Relaxed point defects in LaAl3O6 (C2/c)

Each is one defect in a periodic cell, named by the atoms that it adds and removes. Nearby atoms may have rearranged, and its site needn't be the most stable one. Unless it was free, the lattice is the bulk crystal's, which may come from another functional.

One interstitial Ni atom (Al24La8NiO48, charge +2, atomic moments summing to 1.9 μB), loosely relaxed in r2SCAN:
81
Lattice="-10.7852 0 0.0191 -3.0136 8.8872 5.4528 3.0136 8.8872 -5.4528" pbc="T T T"
Al -0.752 8.398 -4.514
O -7.107 8.293 -4.395
Al -8.527 7.399 -4.059
La 2.25 10.668 -4.128
O 0.816 8.242 -3.706
Al -5.505 8.395 -3.649
O -1.894 8.274 -3.111
O -7.153 12.641 -3.056
O -4.941 6.942 -2.868
O 0.541 11.568 -2.752
O -8.287 6.288 -2.715
O -2.874 10.835 -2.558
O -0.552 5.024 -2.379
O -5.842 9.508 -2.297
Al -2.206 9.424 -1.781
O -8.597 9.625 -1.783
O -3.267 14.107 -1.784
O -3.233 5.151 -1.748
Al -7.579 13.774 -1.747
Al -7.55 5.061 -1.641
Al -4.604 6.162 -1.371
La 0.69 7.282 -1.368
La -4.773 11.712 -1.446
Al -4.674 15.067 -1.381
La -4.5 2.77 -1.265
Al -9.979 10.607 -1.339
O -0.57 9.551 -1.1
Al -1.702 13.988 -1.081
Al -1.675 4.938 -0.969
O -6.018 14.024 -0.98
O -5.987 5.183 -0.936
Al -7.057 9.395 -0.949
O -3.315 0.647 -0.366
O -8.721 5.186 -0.319
O -8.692 13.838 -0.331
O -3.134 9.529 -0.22
O -6.372 1.899 -0.085
O -1.043 6.327 -0.134
O -6.494 10.805 -0.101
O -9.769 2.647 0.035
O -0.951 15.196 0.007
O -4.33 7.017 0.084
O -4.353 15.875 0.101
O -9.793 11.317 0.23
O -7.496 8.239 0.328
O -7.48 17.129 0.315
O -2.07 3.81 0.355
O -2.061 12.877 0.356
Al -9.088 3.968 0.941
O -4.77 12.585 0.918
O -4.728 3.748 1.043
O -10.196 8.125 1.005
Al -3.682 8.336 0.996
Al -8.996 12.677 0.967
La -0.861 10.217 1.266
Al -6.122 2.756 1.388
La -6.149 6.166 1.357
Al -11.537 7.056 1.4
Al -6.121 11.574 1.386
Ni -11.515 13.71 1.372
La -6.136 14.96 1.36
O -7.52 3.755 1.697
Al -3.166 4 1.802
O -2.131 8.051 1.818
Al -8.602 8.37 1.764
O -7.51 12.533 1.84
Al -3.281 12.745 1.786
O -4.86 8.253 2.363
O -10.215 12.851 2.381
O -2.521 11.367 2.519
O -7.994 6.966 2.586
O -11.216 6.274 2.879
O -5.716 10.842 2.883
O -3.543 5.213 3.057
O -8.948 9.529 3.064
Al -5.176 9.395 3.683
O -11.639 9.601 3.719
Al -2.246 10.606 4.049
La -12.847 7.283 4.204
Al -10.047 9.431 4.491
O -3.603 9.573 4.467

One interstitial Ni atom (Al24La8NiO48, charge +4, atomic moments summing to 1.8 μB), loosely relaxed in r2SCAN:
81
Lattice="-10.7852 0 0.0191 -3.0136 8.8872 5.4528 3.0136 8.8872 -5.4528" pbc="T T T"
O -4.24 8.336 -4.985
O -7.025 8.243 -4.547
Al -0.807 8.359 -4.451
La -8.465 10.799 -4.111
Al -8.36 7.338 -3.993
O 0.676 7.742 -3.573
Al -5.504 8.399 -3.636
O -1.986 8.482 -3.114
O 0.445 11.446 -2.886
O -4.928 6.972 -2.842
O -0.488 5.01 -2.577
O -8.057 6.406 -2.61
O -2.813 10.993 -2.456
O -5.967 9.556 -2.384
O -0.433 13.986 -2.244
O -8.713 9.523 -1.885
Al -7.487 4.956 -1.81
O -3.167 5.206 -1.802
Al -7.607 13.863 -1.777
O -3.213 14.067 -1.809
Al -2.285 9.539 -1.654
La -4.856 11.692 -1.462
Al -4.568 6.179 -1.358
Al 0.7 10.566 -1.436
La -4.534 2.86 -1.265
Al -4.548 15.07 -1.318
La -9.682 7.275 -1.08
O -5.991 14.12 -1.088
Al -1.617 5.032 -1.01
O -5.913 5.094 -1.042
Al -7.147 9.406 -1.024
O -0.657 9.545 -0.972
Al -1.687 13.881 -1.028
O -3.321 0.508 -0.289
O -8.56 5.192 -0.331
O -3.453 9.559 -0.314
O -0.862 6.354 -0.2
O -6.684 10.84 -0.196
O -8.564 13.959 -0.236
O -6.3 1.939 -0.007
O -9.772 2.739 -0.043
O -1.244 15.295 0.046
O -4.34 6.968 0.149
O -9.755 11.398 0.053
O -2.04 3.904 0.333
O -7.575 8.262 0.3
O -4.202 15.622 0.338
O -2.283 13.117 0.535
Al -9.045 3.995 0.903
Al -3.704 8.373 0.979
O -4.898 12.429 0.957
Al -9.119 12.75 0.958
O -4.726 3.874 1.064
O -10.11 8.116 1.173
La -6.201 6.101 1.298
Al -0.755 7.117 1.337
La -6.399 14.729 1.254
Ni -2.599 14.809 1.3
Al -6.292 11.445 1.351
Al -6.067 2.826 1.454
La -11.279 10.371 1.553
O -7.512 3.776 1.711
O -2.088 8.181 1.679
Al -3.145 4.016 1.798
O -7.585 12.534 1.825
Al -3.386 12.474 1.791
Al -8.517 8.455 1.873
O -10.302 12.678 2.324
O -10.169 3.829 2.355
O -4.67 8.151 2.507
O -2.546 11.164 2.48
O -11.412 6.271 2.842
O -7.732 7.237 2.802
O -5.955 10.613 2.811
O -9.055 9.689 3.044
Al -5.23 9.326 3.728
La -2.407 7.307 3.95
O -11.658 9.522 3.898
Al -2.274 10.562 4.076
O -3.694 9.662 4.547
Al -10.022 9.514 4.567

One interstitial Ni atom (Al24La8NiO48), loosely relaxed in r2SCAN:
81
Lattice="-10.7852 0 0.0191 -3.0136 8.8872 5.4528 3.0136 8.8872 -5.4528" pbc="T T T"
O -4.429 8.397 -5.055
Al -0.647 8.364 -4.488
O -7.173 8.295 -4.378
La 2.204 10.527 -4.137
Al -8.488 7.186 -4.033
Al -5.554 8.486 -3.675
O 0.882 8.149 -3.646
O -1.828 8.254 -3.112
O -7.24 12.7 -3.086
O -5.01 6.969 -2.922
O 0.471 11.451 -2.801
O -8.222 6.305 -2.584
O -2.821 10.797 -2.61
O -0.595 5.111 -2.384
O -5.842 9.546 -2.294
Al -7.631 4.878 -1.756
Al -2.172 9.406 -1.792
O -8.576 9.643 -1.757
Al -7.581 13.823 -1.764
O -3.24 14.062 -1.754
O -3.264 5.194 -1.711
Al -4.704 6.145 -1.422
Al -4.646 15.04 -1.387
La -4.524 2.773 -1.277
La -9.961 7.237 -1.28
Al -9.99 10.58 -1.334
La -4.588 11.703 -1.324
O -6.047 5.123 -1.005
O -0.584 9.543 -1.047
O -6.016 14.038 -0.964
Al -1.685 4.982 -0.933
Al -7.029 9.422 -0.936
Al -1.681 13.9 -0.944
O -8.788 13.694 -0.423
O -3.209 0.655 -0.294
O -8.744 5.043 -0.332
O -3.233 9.548 -0.313
O -6.409 1.982 -0.126
O -0.996 6.33 -0.08
O -6.361 10.774 -0.072
O -1.058 15.297 -0.099
O -4.431 7.058 0.01
O -4.281 15.898 0.059
O -9.729 2.491 0.154
O -9.763 11.28 0.213
O -7.48 8.26 0.345
O -2.095 12.734 0.348
O -2.104 3.815 0.351
Al -3.719 8.354 0.93
Ni -8.518 14.898 0.944
O -4.763 3.776 1.044
Al -9.113 3.899 0.981
O -10.156 8.185 1.048
O -4.772 12.637 1.027
Al -9.163 12.662 1.098
La -6.151 6.08 1.345
La -0.871 10.485 1.296
Al -6.148 2.757 1.381
Al -11.516 7.156 1.422
Al -6.124 11.581 1.416
La -5.917 14.972 1.459
O -2.16 8.116 1.728
O -7.549 3.72 1.776
Al -3.185 3.95 1.816
Al -8.569 8.374 1.797
Al -3.186 12.825 1.792
O -7.593 12.386 1.862
O -4.835 8.227 2.362
O -10.365 12.532 2.457
O -7.965 6.927 2.567
O -2.574 11.439 2.634
O -11.244 6.364 2.921
O -5.731 10.801 2.891
O -3.556 5.126 3.098
O -8.849 9.475 3.158
Al -5.156 9.379 3.686
O -11.612 9.619 3.673
La -2.3 7.29 4.073
Al -12.996 10.598 4.103
O -3.572 9.55 4.428
Al -10.049 9.465 4.494

One interstitial Ni atom (Al24La8NiO48, charge +1, atomic moments summing to 1 μB), loosely relaxed in r2SCAN:
81
Lattice="-10.7852 0 0.0191 -3.0136 8.8872 5.4528 3.0136 8.8872 -5.4528" pbc="T T T"
Al -0.731 8.375 -4.484
O -7.136 8.298 -4.389
La 2.221 10.656 -4.152
Al -8.529 7.348 -4.028
O 0.815 8.193 -3.635
Al -5.532 8.413 -3.643
O -1.915 8.271 -3.121
O -7.239 12.691 -3.094
O -4.956 6.962 -2.868
O 0.489 11.517 -2.79
O -8.163 6.324 -2.652
O -2.804 10.841 -2.547
O -0.485 5.052 -2.323
O -5.825 9.529 -2.29
O -3.199 5.206 -1.77
Al -2.178 9.406 -1.778
O -8.566 9.667 -1.797
Al -7.575 13.807 -1.753
O -3.234 14.11 -1.791
Al -7.543 4.981 -1.664
Al -4.599 6.172 -1.383
Al -9.979 10.6 -1.354
Al -4.647 15.059 -1.387
La -4.534 2.794 -1.262
La -9.988 7.248 -1.272
La -4.638 11.694 -1.342
O -0.556 9.534 -1.075
Al -1.672 13.941 -1.054
Al -1.653 4.981 -0.957
O -5.959 5.146 -0.972
O -5.99 14.004 -1.006
Al -7.038 9.44 -0.942
O -3.269 0.642 -0.316
O -8.655 5.154 -0.276
O -3.174 9.531 -0.259
O -8.658 13.89 -0.309
O -6.379 1.908 -0.061
O -1.001 6.345 -0.087
O -6.408 10.802 -0.054
O -9.771 2.628 0.042
O -1.047 15.25 -0.017
O -4.348 7.022 0.084
O -4.364 15.884 0.094
O -9.744 11.33 0.192
O -2.101 3.835 0.342
O -7.52 8.266 0.317
O -2.043 12.745 0.281
O -7.508 17.146 0.32
Al -9.098 3.941 0.972
O -10.185 8.187 1.048
Al -3.697 8.356 0.992
Al -9.077 12.733 0.987
O -4.75 12.657 1.002
O -4.757 3.783 1.058
La -6.165 6.142 1.331
La -0.84 10.362 1.271
La -6.179 14.982 1.324
Al -6.127 2.755 1.414
Al -11.534 7.133 1.432
Al -6.117 11.634 1.421
Ni -11.519 13.728 1.375
O -7.55 3.704 1.769
Al -3.176 3.996 1.802
O -2.153 8.095 1.822
Al -8.587 8.397 1.789
O -7.545 12.565 1.83
Al -3.188 12.815 1.795
O -4.889 8.277 2.348
O -10.271 12.686 2.446
O -2.577 11.354 2.521
O -7.977 6.973 2.585
O -11.198 6.349 2.915
O -5.762 10.854 2.908
O -3.503 5.193 3.081
O -8.898 9.53 3.12
Al -5.185 9.406 3.687
O -11.62 9.635 3.701
Al -2.246 10.607 4.039
La -12.903 7.273 4.209
Al -10.052 9.444 4.504
O -3.599 9.566 4.451

One interstitial Ni atom (Al24La8NiO48, charge +3, atomic moments summing to 0.9 μB), loosely relaxed in r2SCAN:
81
Lattice="-10.7852 0 0.0191 -3.0136 8.8872 5.4528 3.0136 8.8872 -5.4528" pbc="T T T"
Al -0.766 8.406 -4.501
O -7.115 8.354 -4.365
La 2.222 10.728 -4.154
Al -8.537 7.493 -4.027
O 0.773 8.217 -3.638
Al -5.504 8.426 -3.623
O -1.956 8.299 -3.144
O -7.187 12.668 -3.076
O -4.975 6.951 -2.864
O -8.187 6.253 -2.784
O 0.525 11.588 -2.752
O -2.861 10.869 -2.515
O -0.476 5.032 -2.338
O -5.826 9.524 -2.261
O -3.188 5.195 -1.79
Al -2.212 9.421 -1.785
O -8.586 9.637 -1.815
O -3.256 14.082 -1.75
Al -7.58 13.777 -1.738
Al -7.534 5.018 -1.619
Al -4.589 6.154 -1.387
Al -9.985 10.595 -1.365
La -4.8 11.699 -1.445
Al -4.67 15.057 -1.381
La -10.029 7.29 -1.277
La -4.431 2.771 -1.194
O -0.56 9.515 -1.121
Al -1.679 13.997 -1.103
Al -1.655 4.968 -0.97
O -5.949 5.109 -0.995
O -6.014 14.01 -0.978
Al -7.067 9.416 -0.935
O -3.252 0.654 -0.33
O -8.684 5.208 -0.311
O -8.686 13.837 -0.307
O -3.11 9.509 -0.202
O -6.333 1.901 -0.051
O -0.998 6.327 -0.106
O -6.51 10.814 -0.058
O -9.788 2.686 0.009
O -4.344 7 0.081
O -1.006 15.188 0.099
O -4.357 15.895 0.085
O -9.802 11.288 0.213
O -2.109 3.839 0.345
O -7.549 8.227 0.299
O -7.514 17.139 0.312
O -1.919 12.901 0.409
Al -9.093 3.98 0.944
Al -8.981 12.625 0.931
O -4.744 12.6 0.93
O -10.208 8.14 1.048
Al -3.691 8.317 1.005
O -4.747 3.808 1.097
La -0.883 10.215 1.244
La -6.159 6.148 1.339
La -6.163 15.017 1.337
Al -6.116 2.772 1.421
Al -11.538 7.054 1.437
Al -6.116 11.597 1.419
Ni -11.501 13.837 1.373
O -7.535 3.752 1.709
Al -3.168 4.04 1.822
O -2.142 8.036 1.846
Al -8.597 8.372 1.789
Al -3.289 12.734 1.849
O -7.553 12.503 1.89
O -10.366 12.829 2.327
O -4.889 8.251 2.354
O -2.524 11.341 2.508
O -7.987 6.943 2.576
O -11.195 6.311 2.93
O -5.665 10.875 2.91
O -3.494 5.258 3.093
O -8.906 9.524 3.096
Al -5.154 9.397 3.68
O -11.61 9.619 3.716
Al -13.016 10.605 4.063
La -12.807 7.331 4.245
Al -10.019 9.449 4.504
O -3.568 9.538 4.458
